Relaxed point defects in NbTaNa2S2Se2 (P-6m2)

Each is one defect in a periodic cell, named by the atoms that it adds and removes. Nearby atoms may have rearranged, and its site needn't be the most stable one. Unless it was free, the lattice is the bulk crystal's, which may come from another functional.

One Ta vacancy (Na18Nb9S18Se18Ta8, charge +1), loosely relaxed in r2SCAN:
71
Lattice="10.44 0 0 5.22 9.0413 0 0 0 14.4615" pbc="T T T"
Nb 1.742 1.006 -0.001
Nb 5.221 1.009 0
Nb 3.482 4.02 -0.001
Nb 6.962 4.02 -0.001
Nb 10.442 4.02 -0.001
Nb 5.223 7.033 -0.001
Nb 8.703 7.034 -0.001
S 3.474 2.014 1.542
S 6.959 2.013 1.541
S 10.438 2.007 1.538
S 5.217 5.021 1.544
S 8.694 5.018 1.541
S 12.181 5.017 1.541
S 6.955 8.033 1.54
S 10.442 8.036 1.543
S 13.923 8.032 1.54
Na 3.458 0.019 3.435
Na 7.006 0.026 3.448
Na 5.218 3.013 3.45
Na 3.481 6.02 3.449
Na 6.958 6.025 3.444
Na 10.446 5.999 3.434
Na 10.439 0.029 3.481
Na 8.729 3 3.484
Na 12.142 2.989 3.495
Se 8.724 7.048 5.523
Se 1.77 0.974 5.585
Se 5.233 0.983 5.56
Se 8.704 1.003 5.597
Se 3.441 3.995 5.622
Se 6.992 4.002 5.615
Se 10.43 4.067 5.585
Se 5.222 7.063 5.612
Se 12.167 7.054 5.553
Ta 3.507 1.895 7.229
Ta 6.934 1.914 7.232
Ta 5.212 5.013 7.229
Ta 8.748 5.125 7.23
Ta 12.099 5.104 7.228
Ta 7.07 8.025 7.228
Ta 10.431 8.029 7.229
Ta 13.826 8.054 7.228
Se 3.44 3.994 8.836
Se 6.992 4.003 8.846
Se 5.223 7.062 8.845
Se 1.768 0.974 8.87
Se 5.23 0.981 8.901
Se 8.699 1.002 8.868
Se 10.43 4.066 8.873
Se 8.724 7.048 8.937
Se 12.168 7.053 8.905
Na 3.455 0.021 11.025
Na 7.003 0.025 11.014
Na 10.441 0.029 10.979
Na 5.217 3.016 11.009
Na 8.728 2.997 10.973
Na 12.142 2.991 10.964
Na 3.478 6.025 11.011
Na 6.956 6.025 11.015
Na 10.445 6 11.027
S 3.477 2.013 12.919
S 6.958 2.012 12.919
S 10.437 2.007 12.921
S 5.218 5.019 12.915
S 8.695 5.017 12.919
S 12.182 5.013 12.917
S 6.955 8.033 12.919
S 10.441 8.037 12.916
S 13.924 8.032 12.918
Nb 8.702 1.006 14.46
Nb 12.185 7.032 14.459

One Ta vacancy (Na18Nb9S18Se18Ta8, charge -1), relaxed in r2SCAN:
71
Lattice="10.44 0 0 5.22 9.0413 0 0 0 14.4615" pbc="T T T"
Nb 1.742 1.007 -0.001
Nb 5.224 1.013 -0.001
Nb 8.702 1.007 -0.001
Nb 3.484 4.021 -0.001
Nb 6.962 4.021 0
Nb 10.443 4.019 -0.001
Nb 8.705 7.035 -0.001
Nb 12.188 7.033 -0.001
S 3.476 2.016 1.544
S 6.962 2.015 1.547
S 10.437 2.006 1.543
S 5.219 5.022 1.549
S 8.696 5.016 1.542
S 12.185 5.014 1.543
S 6.953 8.033 1.543
S 10.447 8.04 1.543
S 13.926 8.033 1.546
Na 3.462 0.023 3.467
Na 7.018 0.037 3.496
Na 5.207 3.019 3.502
Na 3.474 6.01 3.5
Na 6.967 6.026 3.49
Na 10.453 6.005 3.463
Na 10.442 0.036 3.551
Na 8.741 2.998 3.555
Na 12.128 2.981 3.558
Se 5.239 0.979 5.526
Se 8.73 7.052 5.5
Se 12.167 7.067 5.525
Se 1.787 0.958 5.582
Se 8.714 1.009 5.626
Se 3.418 3.981 5.633
Se 6.977 4.003 5.609
Se 10.428 4.094 5.581
Se 5.216 7.041 5.6
Ta 3.546 1.869 7.23
Ta 6.901 1.937 7.23
Ta 5.202 5.006 7.23
Ta 8.678 5.165 7.23
Ta 12.101 5.155 7.228
Ta 7.059 7.942 7.228
Ta 10.428 8.03 7.229
Ta 13.841 8.005 7.229
Se 8.714 1.005 8.837
Se 3.418 3.981 8.826
Se 1.785 0.96 8.871
Se 5.239 0.977 8.934
Se 6.977 4.003 8.853
Se 10.427 4.095 8.882
Se 5.218 7.041 8.857
Se 12.168 7.065 8.933
Se 8.73 7.053 8.959
Na 10.445 0.036 10.91
Na 8.742 2.993 10.902
Na 12.128 2.985 10.902
Na 3.458 0.024 10.989
Na 7.016 0.036 10.965
Na 5.207 3.02 10.958
Na 3.473 6.013 10.959
Na 6.966 6.025 10.968
Na 10.45 6.006 10.997
S 3.476 2.016 12.915
S 6.961 2.017 12.913
S 10.437 2.007 12.916
S 5.219 5.023 12.911
S 8.695 5.016 12.916
S 12.184 5.015 12.916
S 6.953 8.034 12.917
S 10.445 8.043 12.917
S 13.925 8.034 12.913
Nb 5.223 7.034 14.46

One Ta vacancy (Na18Nb9S18Se18Ta8, charge -3), relaxed in r2SCAN:
71
Lattice="10.44 0 0 5.22 9.0413 0 0 0 14.4615" pbc="T T T"
Nb 3.48 4.019 -0.001
Nb 6.962 4.021 -0.001
Nb 10.447 4.027 0
Nb 5.225 7.033 0
Nb 8.704 7.03 -0.001
Nb 12.19 7.019 0.003
S 6.963 2.012 1.548
S 10.44 2.009 1.543
S 8.692 5.016 1.547
S 6.956 8.037 1.548
S 10.443 8.039 1.548
S 3.476 2.018 1.55
S 5.219 5.021 1.554
S 12.186 5.011 1.553
S 13.925 8.038 1.554
Na 3.458 0.027 3.507
Na 6.985 0.018 3.531
Na 5.216 3.016 3.521
Na 3.481 6.029 3.512
Na 6.964 6.037 3.514
Na 10.446 5.985 3.498
Na 10.44 0.044 3.58
Na 8.74 2.992 3.586
Na 12.135 2.989 3.602
Se 8.734 7.046 5.498
Se 12.163 7.031 5.516
Se 1.762 0.976 5.594
Se 5.214 0.995 5.559
Se 8.686 0.99 5.606
Se 3.466 4.021 5.585
Se 6.979 4.016 5.591
Se 10.426 4.049 5.594
Se 5.225 7.062 5.601
Ta 3.506 1.988 7.227
Ta 6.904 1.963 7.232
Ta 5.216 5.022 7.229
Ta 12.168 5.102 7.231
Ta 8.698 5.152 7.224
Ta 7.087 7.965 7.232
Ta 10.425 7.994 7.229
Ta 13.81 7.985 7.228
Se 1.766 0.967 8.867
Se 5.212 0.992 8.901
Se 8.684 0.985 8.859
Se 3.467 4.019 8.875
Se 6.981 4.014 8.867
Se 10.432 4.045 8.861
Se 12.163 7.033 8.941
Se 5.225 7.058 8.86
Se 8.733 7.045 8.959
Na 6.984 0.016 10.932
Na 10.441 0.042 10.883
Na 5.219 3.015 10.936
Na 8.745 2.989 10.868
Na 12.134 2.987 10.856
Na 3.481 6.027 10.948
Na 6.968 6.031 10.946
Na 3.455 0.023 10.953
Na 10.448 5.981 10.959
S 3.475 2.018 12.907
S 6.965 2.014 12.906
S 10.44 2.01 12.913
S 5.221 5.023 12.905
S 8.695 5.015 12.913
S 12.187 5.011 12.908
S 6.956 8.034 12.913
S 10.447 8.036 12.912
S 13.924 8.035 12.912
Nb 1.748 1.007 14.46
Nb 5.219 1.017 14.457
Nb 8.7 1.004 14.459

One Ta vacancy (Na18Nb9S18Se18Ta8, charge -2, atomic moments summing to 0.6 μB), relaxed in r2SCAN:
71
Lattice="10.44 0 0 5.22 9.0413 0 0 0 14.4615" pbc="T T T"
Nb 3.483 4.021 -0.001
Nb 6.964 4.019 -0.001
Nb 10.443 4.02 0
Nb 5.224 7.035 -0.001
Nb 8.704 7.033 -0.001
Nb 12.186 7.031 0
S 3.476 2.014 1.545
S 6.962 2.011 1.545
S 10.44 2.007 1.543
S 5.221 5.021 1.548
S 8.696 5.016 1.543
S 12.183 5.014 1.545
S 6.956 8.034 1.544
S 10.444 8.037 1.545
S 13.925 8.035 1.546
Na 3.458 0.022 3.498
Na 7.001 0.025 3.521
Na 5.214 3.015 3.513
Na 3.476 6.022 3.508
Na 6.967 6.031 3.507
Na 10.446 5.995 3.496
Na 10.442 0.04 3.569
Na 8.738 2.993 3.574
Na 12.131 2.986 3.59
Se 5.226 0.992 5.546
Se 8.725 7.048 5.511
Se 12.169 7.048 5.533
Se 1.764 0.973 5.582
Se 8.707 1.003 5.605
Se 3.454 4.007 5.599
Se 6.974 4.009 5.594
Se 10.427 4.059 5.578
Se 5.222 7.046 5.591
Ta 3.517 1.936 7.23
Ta 6.917 1.948 7.23
Ta 5.211 5.017 7.229
Ta 8.7 5.133 7.228
Ta 12.133 5.107 7.229
Ta 7.049 7.974 7.23
Ta 10.424 8.019 7.229
Ta 13.844 8.006 7.23
Se 1.766 0.97 8.879
Se 5.226 0.99 8.913
Se 8.707 1 8.856
Se 3.454 4.007 8.86
Se 6.975 4.01 8.865
Se 10.429 4.058 8.88
Se 5.221 7.045 8.868
Se 8.724 7.048 8.948
Se 12.17 7.047 8.925
Na 6.998 0.024 10.939
Na 10.442 0.04 10.891
Na 5.215 3.016 10.945
Na 8.74 2.992 10.882
Na 12.13 2.985 10.868
Na 3.458 0.022 10.963
Na 6.969 6.029 10.953
Na 10.447 5.995 10.964
Na 13.916 6.023 10.952
S 3.476 2.016 12.914
S 6.962 2.013 12.913
S 10.439 2.009 12.916
S 5.22 5.023 12.911
S 8.696 5.017 12.916
S 12.183 5.015 12.915
S 6.955 8.035 12.917
S 10.444 8.039 12.915
S 13.924 8.036 12.915
Nb 1.743 1.007 14.46
Nb 5.223 1.011 14.46
Nb 8.704 1.007 14.46

One Nb vacancy (Na18Nb8S18Se18Ta9, charge -1), loosely relaxed in r2SCAN:
71
Lattice="10.44 0 0 5.22 9.0413 0 0 0 14.4615" pbc="T T T"
Nb 3.553 4.002 0.002
Nb 10.34 3.995 -0.001
S 6.969 1.996 1.522
S 10.382 2.064 1.536
S 5.221 5.035 1.529
S 8.669 5.006 1.549
S 12.179 4.985 1.517
S 6.976 7.951 1.54
S 10.418 8.048 1.52
S 13.908 8.03 1.532
S 3.562 2.061 1.558
Na 0.043 0.024 3.344
Na 3.439 0.03 3.37
Na 1.745 2.964 3.375
Na 5.233 3.018 3.447
Na 10.437 6.024 3.425
Na 13.913 6.022 3.44
Na 12.173 9.037 3.442
Na 8.71 3.001 3.452
Na 6.958 6.037 3.459
Se 1.74 1.004 5.567
Se 5.219 1.004 5.564
Se 8.709 0.999 5.562
Se 3.482 4.018 5.566
Se 6.964 4.022 5.569
Se 10.448 4.02 5.563
Se 5.219 7.039 5.564
Se 8.708 7.038 5.564
Se 12.182 7.031 5.566
Ta 3.47 2.001 7.227
Ta 6.956 1.996 7.225
Ta 10.431 2.004 7.227
Ta 5.209 5.022 7.229
Ta 8.698 5.019 7.227
Ta 12.175 5.013 7.228
Ta 6.954 8.026 7.228
Ta 10.432 8.032 7.228
Ta 13.912 8.029 7.228
Se 1.74 1.004 8.887
Se 5.222 1.006 8.888
Se 8.705 1.001 8.889
Se 3.48 4.018 8.89
Se 6.965 4.02 8.884
Se 10.448 4.022 8.889
Se 5.22 7.042 8.893
Se 8.706 7.038 8.89
Se 12.181 7.033 8.889
Na 5.232 3.019 11.009
Na 8.708 3.004 10.996
Na 6.956 6.038 10.999
Na 10.438 6.023 11.028
Na 13.914 6.021 11.015
Na 12.174 9.036 11.014
Na 0.046 0.026 11.111
Na 3.441 0.03 11.08
Na 1.745 2.965 11.079
S 6.969 1.997 12.932
S 3.562 2.058 12.896
S 10.374 2.069 12.911
S 5.22 5.034 12.927
S 8.668 5.007 12.905
S 12.18 4.988 12.94
S 6.977 7.959 12.92
S 10.415 8.047 12.933
S 13.91 8.027 12.923
Nb 8.713 1.021 14.455
Nb 5.234 1.058 14.453
Nb 6.959 4.017 14.458
Nb 5.245 7.031 14.46
Nb 8.638 6.969 14.456
Nb 12.168 7.021 14.459

One Nb vacancy (Na18Nb8S18Se18Ta9, charge -2, atomic moments summing to 0.8 μB), relaxed in r2SCAN:
71
Lattice="10.44 0 0 5.22 9.0413 0 0 0 14.4615" pbc="T T T"
S 3.543 2.046 1.544
S 6.951 2.011 1.544
S 12.184 5.001 1.522
S 10.438 8.036 1.529
S 13.943 8.046 1.524
S 10.342 2.079 1.56
S 5.236 5.003 1.555
S 8.679 5.017 1.558
S 6.966 7.929 1.553
Na 0.054 0.036 3.331
Na 3.438 0.022 3.338
Na 1.74 2.958 3.343
Na 5.209 3.001 3.442
Na 3.483 6.028 3.415
Na 10.44 6.02 3.417
Na 12.188 9.038 3.421
Na 8.686 3.013 3.455
Na 6.956 6.027 3.456
Se 1.742 1.005 5.564
Se 5.218 0.999 5.563
Se 8.706 0.999 5.562
Se 3.474 4.019 5.562
Se 6.959 4.018 5.57
Se 10.447 4.019 5.562
Se 5.218 7.04 5.562
Se 8.706 7.038 5.563
Se 12.182 7.032 5.56
Ta 3.471 2.002 7.227
Ta 6.952 1.994 7.227
Ta 10.432 2.002 7.227
Ta 5.204 5.021 7.227
Ta 8.697 5.019 7.227
Ta 12.172 5.017 7.227
Ta 6.953 8.029 7.227
Ta 10.433 8.029 7.227
Ta 13.912 8.03 7.227
Se 1.742 1.005 8.89
Se 5.218 0.999 8.892
Se 8.705 0.999 8.891
Se 3.475 4.019 8.892
Se 6.957 4.018 8.884
Se 10.448 4.019 8.891
Se 5.218 7.04 8.892
Se 8.705 7.038 8.892
Se 12.182 7.032 8.894
Na 5.207 3.002 11.015
Na 8.682 3.017 10.995
Na 3.483 6.029 11.037
Na 6.955 6.031 11
Na 10.439 6.02 11.036
Na 12.188 9.038 11.033
Na 0.054 0.037 11.122
Na 3.437 0.024 11.118
Na 1.739 2.96 11.111
S 3.542 2.048 12.911
S 6.951 2.013 12.909
S 10.338 2.082 12.889
S 5.235 5.005 12.901
S 8.677 5.018 12.896
S 12.184 5.003 12.932
S 6.965 7.934 12.906
S 10.437 8.037 12.925
S 13.943 8.047 12.93
Nb 5.243 1.04 14.458
Nb 8.674 1.066 14.457
Nb 3.551 4.013 14.459
Nb 6.964 4.019 14.458
Nb 10.365 4.043 14.457
Nb 5.271 6.968 14.459
Nb 8.689 6.978 14.458
Nb 12.191 7.033 14.458

One S vacancy (Na18Nb9S17Se18Ta9, charge -2), relaxed in r2SCAN:
71
Lattice="10.44 0 0 5.22 9.0413 0 0 0 14.4615" pbc="T T T"
Nb 8.844 0.916 0.049
Nb 5.228 1.016 0.007
Nb 3.458 4.025 0.007
Nb 6.986 4.046 0.008
Nb 5.212 7.021 0.004
Nb 12.193 7.047 0.001
Nb 8.691 7.052 0.004
Nb 1.62 0.954 0.055
S 7.029 1.988 1.549
S 5.214 5.003 1.547
S 10.44 8.05 1.55
S 3.428 1.986 1.559
S 8.714 5.035 1.552
S 12.158 5.028 1.553
S 6.928 8.009 1.579
S 13.946 7.997 1.592
Na 10.438 0.073 3.326
Na 8.786 2.992 3.304
Na 12.085 2.983 3.291
Na 5.229 2.983 3.389
Na 3.482 5.999 3.434
Na 6.949 6.006 3.435
Na 10.44 6.033 3.43
Na 8.686 9.032 3.429
Na 12.196 9.037 3.426
Se 1.735 1.014 5.553
Se 5.223 1.005 5.561
Se 8.709 1.015 5.555
Se 3.475 4.008 5.55
Se 6.968 4.011 5.552
Se 10.443 4.015 5.554
Se 5.22 7.044 5.557
Se 8.702 7.034 5.565
Se 12.182 7.033 5.565
Ta 3.471 2.001 7.223
Ta 6.956 2.003 7.223
Ta 10.433 2.007 7.226
Ta 5.21 5.016 7.215
Ta 8.692 5.013 7.223
Ta 12.173 5.012 7.222
Ta 6.948 8.035 7.223
Ta 10.432 8.033 7.227
Ta 13.913 8.037 7.223
Se 1.741 1.01 8.893
Se 5.222 1.009 8.892
Se 8.704 1.011 8.893
Se 3.486 4.018 8.887
Se 6.958 4.021 8.887
Se 10.442 4.023 8.894
Se 5.221 7.038 8.883
Se 8.7 7.036 8.889
Se 12.184 7.035 8.889
Na 3.477 0.012 11.041
Na 6.965 0.017 11.039
Na 3.495 6.034 11.027
Na 6.939 6.041 11.032
Na 10.44 6.045 11.045
Na 10.439 0.048 11.069
Na 5.226 2.993 11.073
Na 8.712 3.022 11.067
Na 12.171 3.02 11.067
S 3.437 1.994 12.941
S 7.008 2 12.943
S 5.215 5.01 12.917
S 8.679 5.06 12.907
S 12.191 5.054 12.903
S 13.921 8.041 12.906
S 6.953 8.06 12.924
S 10.44 8.064 12.925
S 10.437 2.052 12.992
Nb 10.434 4.1 14.43

One S vacancy (Na18Nb9S17Se18Ta9, charge -1, atomic moments summing to 0.8 μB), relaxed in r2SCAN:
71
Lattice="10.44 0 0 5.22 9.0413 0 0 0 14.4615" pbc="T T T"
Nb 1.693 1.019 0.03
Nb 5.219 1.006 0.012
Nb 3.474 4.015 0.014
Nb 6.982 4.014 0.015
Nb 8.698 7.043 0.007
Nb 12.184 7.033 0.007
Nb 5.216 7.05 0.011
S 5.225 5.019 1.545
S 8.724 5.011 1.549
S 3.449 2.005 1.565
S 6.996 1.989 1.556
S 12.178 5.017 1.56
S 10.436 8.038 1.554
S 13.928 8.023 1.573
S 6.942 8.051 1.559
Na 10.434 0.059 3.364
Na 5.227 3.002 3.433
Na 8.755 2.987 3.359
Na 12.121 2.994 3.355
Na 6.962 6.023 3.443
Na 3.477 0 3.454
Na 3.489 6.015 3.452
Na 10.445 6.031 3.454
Na 12.184 9.036 3.454
Se 1.735 1.013 5.555
Se 5.223 1.007 5.564
Se 8.708 1.013 5.557
Se 3.476 4.015 5.556
Se 6.968 4.017 5.555
Se 10.441 4.014 5.556
Se 5.223 7.045 5.556
Se 8.703 7.035 5.563
Se 12.184 7.034 5.565
Ta 3.469 2.003 7.222
Ta 6.955 2.005 7.223
Ta 10.432 2.005 7.227
Ta 5.212 5.018 7.216
Ta 8.692 5.015 7.223
Ta 12.171 5.014 7.222
Ta 6.951 8.036 7.221
Ta 10.434 8.031 7.226
Ta 13.915 8.035 7.222
Se 1.741 1.008 8.89
Se 5.222 1.009 8.887
Se 8.702 1.009 8.89
Se 3.482 4.019 8.883
Se 6.959 4.023 8.885
Se 10.441 4.022 8.89
Se 5.223 7.037 8.884
Se 8.701 7.035 8.887
Se 12.184 7.034 8.887
Na 3.482 0.008 11.014
Na 6.956 0.007 11.013
Na 10.437 0.034 11.038
Na 5.217 3.011 11.029
Na 8.707 3.014 11.036
Na 12.16 3.01 11.036
Na 3.495 6.023 11.005
Na 6.952 6.04 11.017
Na 10.441 6.035 11.018
S 3.453 2.002 12.931
S 6.964 2.007 12.923
S 5.225 5.02 12.935
S 8.688 5.036 12.914
S 12.195 5.035 12.905
S 10.434 8.046 12.929
S 13.912 8.024 12.905
S 6.958 8.065 12.929
S 10.423 2.024 12.992
Nb 10.469 4.06 14.447
Nb 8.73 0.942 14.46

One interstitial Ta atom (Na18Nb9S18Se18Ta10, charge +1), loosely relaxed in r2SCAN:
73
Lattice="10.44 0 0 5.22 9.0413 0 0 0 14.4615" pbc="T T T"
S 3.445 1.987 1.452
S 6.92 1.989 1.532
S 10.377 2.028 1.457
S 5.183 4.997 1.531
S 8.69 5.016 1.535
S 12.158 5.081 1.455
S 6.944 7.974 1.459
S 10.48 7.989 1.456
S 13.843 7.991 1.463
Na 15.603 9.013 2.989
Na 11.87 3.288 3.213
Na 8.783 8.638 3.217
Na 13.886 6.008 3.429
Na 12.147 9.023 3.431
Na 5.04 2.91 3.493
Na 8.626 3.001 3.48
Na 6.912 5.969 3.476
Na 10.412 6.011 3.53
Se 2.604 1.507 4.596
Ta 0.797 0.454 5.608
Se 8.703 0.975 5.613
Se 5.199 7.043 5.613
Se 12.181 7.031 5.612
Se 5.344 0.982 5.691
Se 6.956 4.017 5.665
Se 10.429 3.98 5.684
Se 3.525 4.139 5.693
Se 8.66 7.042 5.685
Ta 3.378 1.952 7.188
Ta 6.989 2.006 7.35
Ta 8.69 5.016 7.328
Ta 12.163 5.04 7.297
Ta 10.449 8.006 7.295
Ta 13.886 8.011 7.319
Ta 5.234 5.049 7.353
Ta 10.357 2.044 7.494
Ta 6.945 7.939 7.496
Se 5.169 1.016 8.9
Se 3.467 3.968 8.903
Se 1.755 1.013 9.016
Se 8.65 0.958 9.044
Se 6.956 4.015 8.994
Se 10.462 4.113 9.033
Se 8.794 7.004 9.031
Se 12.181 7.031 8.965
Se 5.152 7.01 9.05
Na 0.012 0.007 11.036
Na 3.457 0 11.023
Na 1.728 2.993 11.023
Na 5.194 2.998 11.009
Na 8.694 3.011 11.026
Na 6.955 6.023 11.026
Na 13.887 5.977 11.036
Na 12.122 9.039 11.033
Na 10.445 6.031 11.093
S 3.455 1.995 12.878
S 6.927 2.014 12.898
S 10.406 2.003 12.884
S 5.207 4.991 12.899
S 8.66 4.999 12.9
S 12.165 4.986 12.87
S 6.938 8.01 12.884
S 10.402 8.042 12.869
S 13.912 8.032 12.858
Nb 1.715 0.991 14.41
Nb 5.195 1.001 14.418
Nb 8.658 0.995 14.412
Nb 3.464 4 14.418
Nb 10.412 4.025 14.413
Nb 5.19 7.002 14.413
Nb 8.691 7.006 14.414
Nb 12.166 7.024 14.36
Nb 6.938 4.006 14.456

One interstitial Ta atom (Na18Nb9S18Se18Ta10, charge +3), relaxed in r2SCAN:
73
Lattice="10.44 0 0 5.22 9.0413 0 0 0 14.4615" pbc="T T T"
Nb 3.494 4.01 0.004
Nb 6.964 4.016 0.005
Nb 10.431 4.017 0.006
Nb 8.706 7.042 0.007
Nb 5.223 7.051 0.009
S 10.373 1.929 1.541
S 6.962 1.985 1.505
S 5.232 5.022 1.544
S 8.683 5.017 1.547
S 12.181 5.036 1.502
S 10.473 8.015 1.482
S 13.878 8.013 1.484
S 3.55 1.935 1.562
S 6.95 8.147 1.609
Ta 1.73 1.172 2.859
Na 6.958 0.038 3.426
Na 3.546 6.021 3.428
Na 10.372 6.02 3.426
Na 5.246 3.026 3.503
Na 8.705 3.013 3.497
Na 6.96 6.053 3.485
Na 9.217 8.711 3.67
Na 15.129 8.701 3.671
Na 12.187 3.801 3.781
Se 1.74 1.034 5.409
Se 12.186 7.025 5.544
Se 5.274 1.036 5.615
Se 8.655 1.037 5.621
Se 3.562 4.042 5.649
Se 6.968 4.023 5.624
Se 10.367 4.039 5.641
Se 5.238 6.97 5.634
Se 8.687 6.973 5.624
Ta 3.484 1.986 7.231
Ta 10.426 1.989 7.236
Ta 12.168 5.014 7.237
Ta 6.952 8.034 7.239
Ta 10.433 8.026 7.229
Ta 13.918 8.031 7.234
Ta 6.953 2.033 7.291
Ta 5.256 5.004 7.306
Ta 8.659 5.006 7.3
Se 1.746 1.007 8.855
Se 5.209 0.994 8.9
Se 8.718 0.999 8.905
Se 3.471 3.998 8.898
Se 10.455 4 8.906
Se 12.182 7.029 8.88
Se 5.231 7.055 8.909
Se 8.698 7.057 8.908
Se 6.97 4.015 8.984
Na 0.017 0.002 10.996
Na 3.467 0.002 10.995
Na 1.741 2.989 10.98
Na 5.212 3.013 11
Na 8.712 3.014 11.002
Na 3.482 6 10.977
Na 6.964 6.037 11.014
Na 10.44 6.002 10.978
Na 12.182 9.032 10.981
S 3.493 2.018 12.903
S 6.959 2.017 12.899
S 10.421 2.021 12.898
S 5.226 5.017 12.941
S 8.694 5.018 12.939
S 12.18 4.979 12.911
S 6.962 8.019 12.932
S 10.423 8.008 12.887
S 13.932 8.005 12.886
Nb 1.736 1.021 14.395
Nb 5.234 0.982 14.41
Nb 8.692 0.975 14.408
Nb 12.184 7.016 14.41

One interstitial Ta atom (Na18Nb9S18Se18Ta10, charge -1), loosely relaxed in r2SCAN:
73
Lattice="10.44 0 0 5.22 9.0413 0 0 0 14.4615" pbc="T T T"
Nb 0.514 0.412 0.003
Nb 8.466 1.265 0.035
Nb 6.955 3.986 0.028
Nb 10.45 4.074 0.02
Nb 5.361 6.781 0.02
Nb 8.867 6.972 0.033
Nb 12.313 7.004 0.047
Nb 5.394 0.851 0.196
S 12.247 4.981 1.546
S 14.093 8.084 1.511
S 5.238 4.915 1.603
S 8.735 5.014 1.584
S 7.072 7.932 1.571
S 3.597 2.063 1.661
S 6.92 2.1 1.735
S 10.278 2.118 1.653
S 10.619 7.895 1.664
Na 1.736 2.993 3.437
Na 3.506 6.073 3.421
Na 8.79 9.022 3.43
Na 0.099 0.034 3.461
Na 7.08 0.008 3.46
Na 6.971 6.005 3.475
Na 10.488 5.958 3.504
Na 5.209 3.04 3.588
Na 8.675 3.061 3.564
Se 1.773 1.033 5.571
Se 5.248 1.019 5.568
Se 8.734 1.023 5.576
Se 10.46 4.038 5.574
Se 3.475 4.056 5.568
Se 6.963 4.053 5.578
Se 5.233 7.066 5.565
Se 8.718 7.072 5.555
Se 12.208 7.061 5.566
Ta 3.495 2.033 7.228
Ta 6.978 2.022 7.222
Ta 10.455 2.023 7.232
Ta 5.208 5.055 7.224
Ta 8.701 5.066 7.208
Ta 12.182 5.055 7.227
Ta 10.456 8.049 7.224
Ta 6.969 8.057 7.227
Ta 13.931 8.056 7.236
Se 1.774 1.031 8.887
Se 5.259 1.02 8.873
Se 8.727 1.032 8.896
Se 3.476 4.059 8.878
Se 6.978 4.064 8.854
Se 10.416 4.071 8.861
Se 5.236 7.062 8.899
Se 8.721 7.069 8.886
Se 12.2 7.06 8.901
Na 5.273 3.072 10.823
Na 11.9 3.104 10.903
Na 0.102 0.04 11.017
Na 3.613 0.072 10.994
Na 8.549 3.049 10.967
Na 6.995 6.023 10.96
Na 10.45 6.061 11.02
Na 3.499 6.026 11.062
Na 12.293 9.04 11.053
S 3.356 2.356 12.413
S 10.172 2.13 12.838
S 6.77 2.023 12.899
S 5.287 4.944 12.862
S 8.733 5.019 12.932
S 7.152 7.919 12.886
S 12.195 5.055 12.954
S 10.598 8.007 12.954
S 14.073 8.091 12.981
Ta 2.821 0.936 14.171
Nb 3.538 4.001 14.422

One interstitial Ta atom (Na18Nb9S18Se18Ta10, charge -3, atomic moments summing to 1.2 μB), relaxed in r2SCAN:
73
Lattice="10.44 0 0 5.22 9.0413 0 0 0 14.4615" pbc="T T T"
S 6.962 1.992 1.48
S 5.21 5.028 1.484
S 8.687 5.017 1.487
S 12.171 5.049 1.462
S 10.463 8.012 1.461
S 13.882 8.012 1.462
S 3.506 2.011 1.589
S 10.422 1.992 1.594
S 6.943 8.046 1.589
Ta 1.756 1.017 2.849
Na 6.96 0.052 3.362
Na 5.189 2.996 3.425
Na 8.748 2.989 3.433
Na 3.525 6 3.36
Na 10.385 5.995 3.357
Na 6.961 6.085 3.427
Na 12.181 3.669 3.686
Na 9.264 8.712 3.674
Na 15.109 8.719 3.661
Se 1.751 1.011 5.472
Se 8.671 1.046 5.644
Se 5.262 1.051 5.639
Se 3.543 4.032 5.64
Se 6.964 4.021 5.637
Se 10.387 4.032 5.649
Se 5.241 6.985 5.648
Se 8.686 6.981 5.649
Se 12.184 7.033 5.558
Ta 3.468 2.004 7.258
Ta 6.958 2.019 7.313
Ta 10.445 2.005 7.264
Ta 5.229 5.014 7.315
Ta 8.681 5.012 7.317
Ta 12.179 5.013 7.262
Ta 6.96 8.044 7.265
Ta 10.433 8.035 7.261
Ta 13.912 8.032 7.266
Se 1.747 1.012 8.905
Se 5.21 0.998 8.939
Se 8.719 0.996 8.943
Se 3.472 4.016 8.942
Se 10.458 4.017 8.94
Se 12.18 7.034 8.91
Se 5.222 7.056 8.943
Se 8.706 7.053 8.94
Se 6.964 4.02 8.986
Na 0.017 0.01 11.021
Na 3.468 0.01 11.021
Na 6.96 0.011 11.009
Na 1.746 2.998 11.019
Na 5.208 3.002 11.027
Na 8.719 3.006 11.023
Na 3.486 6.019 11.009
Na 6.963 6.041 11.024
Na 10.435 6.023 11.01
S 6.964 2.019 12.848
S 5.227 5.016 12.849
S 12.175 5.017 12.826
S 10.438 8.029 12.823
S 13.914 8.028 12.815
S 3.475 2.003 12.858
S 10.447 2.006 12.855
S 8.696 5.016 12.853
S 6.961 8.033 12.853
Nb 1.739 0.998 14.402
Nb 5.224 0.976 14.368
Nb 8.713 0.971 14.367
Nb 3.457 4.03 14.369
Nb 6.963 4.025 14.404
Nb 10.454 4.018 14.377
Nb 8.707 7.045 14.379
Nb 12.174 7.024 14.356
Nb 5.202 7.053 14.37
